Relaxed point defects in Ti2TaO6 (P-31m)

Each is one defect in a periodic cell, named by the atoms that it adds and removes. Nearby atoms may have rearranged, and its site needn't be the most stable one. Unless it was free, the lattice is the bulk crystal's, which may come from another functional.

One Ti vacancy (O72Ta12Ti23, net moment 8 μB), relaxed in r2SCAN:
107
Lattice="0.0214 -8.6194 4.4755 9.9517 0 0.0478 19.9461 8.6194 9.0465" pbc="T T T"
O 9.154 -1.453 1.122
O 4.173 -1.414 1.081
O 1.636 0.005 1.07
O 6.611 -0.001 1.096
Ta 4.959 0.011 2.201
Ta 9.916 -0.028 2.281
O 3.344 -5.742 3.444
O 8.191 -5.735 3.382
O 10.89 -4.24 3.377
O 3.362 -2.871 3.424
O 5.83 -1.449 3.444
O 10.793 1.385 3.405
O 15.758 1.405 3.424
O 8.273 2.889 3.443
O 5.8 -4.317 3.458
O 8.326 -2.898 3.463
O 10.795 -1.473 3.482
O 8.32 -0.047 3.465
O 13.295 -0.038 3.463
O 13.277 2.901 3.49
Ti 2.249 -7.05 4.483
Ti 7.724 -7.057 4.531
Ti 5.03 -5.83 4.483
Ti 10.01 -3.173 4.499
Ti 5.012 -2.878 4.455
Ti 12.382 -1.42 4.494
Ti 12.409 1.489 4.521
Ti 10.044 2.84 4.521
Ti 7.533 -1.447 4.554
Ti 17.362 1.476 4.56
Ti 15.022 2.854 4.559
O 4.175 -7.206 5.583
O 6.655 -5.741 5.582
O 14.133 -4.3 5.622
O 6.645 -2.876 5.575
O 11.647 -2.895 5.594
O 9.139 -1.44 5.587
O 14.111 -1.44 5.602
O 11.637 -0.002 5.574
O 16.612 -0.012 5.599
O 14.145 1.422 5.595
O 19.121 1.423 5.615
O 14.105 4.318 5.639
O 19.078 4.306 5.648
O 9.094 -7.313 5.695
O 11.766 -5.722 5.696
O 9.073 -4.228 5.68
O 11.646 2.909 5.657
O 16.628 2.909 5.691
Ta 7.548 -4.31 6.771
Ta 12.506 -4.329 6.767
Ta 14.873 -0.017 6.76
Ta 19.848 -0.018 6.788
Ta 17.535 4.33 6.817
Ta 22.505 4.323 6.833
O 10.806 -1.414 7.847
O 10.839 -4.306 7.939
O 15.782 -1.399 7.888
O 13.328 0 7.913
O 18.305 0.002 7.943
O 15.774 1.404 7.875
O 20.755 1.4 7.9
O 20.759 7.207 7.906
O 25.733 7.235 7.939
O 15.782 -4.295 7.978
O 13.299 -2.872 7.958
O 18.229 -2.89 7.99
O 18.27 2.889 7.969
O 23.236 2.884 7.987
O 15.808 4.32 7.966
O 20.786 4.307 8.002
O 18.266 5.749 7.979
O 23.241 5.753 7.986
Ti 15.027 -2.819 9.037
Ti 12.416 -1.488 8.983
Ti 17.378 1.469 9.014
Ti 22.366 1.456 9.029
Ti 20.011 2.842 9.032
Ti 20.022 5.793 9.043
Ti 22.38 7.181 9.031
Ti 19.993 -2.824 9.064
Ti 17.383 -1.456 9.051
Ti 24.98 2.846 9.061
Ti 24.998 5.776 9.074
Ti 27.329 7.184 9.094
O 14.16 -1.399 10.092
O 19.137 -1.433 10.096
O 16.623 0.019 10.083
O 21.59 -0.004 10.072
O 19.139 1.427 10.088
O 24.116 1.435 10.121
O 19.098 4.308 10.115
O 24.089 4.32 10.126
O 16.636 -2.899 10.173
O 21.611 -2.908 10.181
O 21.64 2.895 10.173
O 26.582 2.921 10.18
O 21.657 5.731 10.158
O 26.583 5.735 10.216
Ta 19.913 0.048 11.269
Ta 24.842 0.03 11.328
Ta 22.492 4.296 11.281
Ta 27.508 4.293 11.309
O 20.839 1.325 12.357
O 23.3 0.047 12.466
O 28.276 0.034 12.484
O 25.757 1.438 12.486
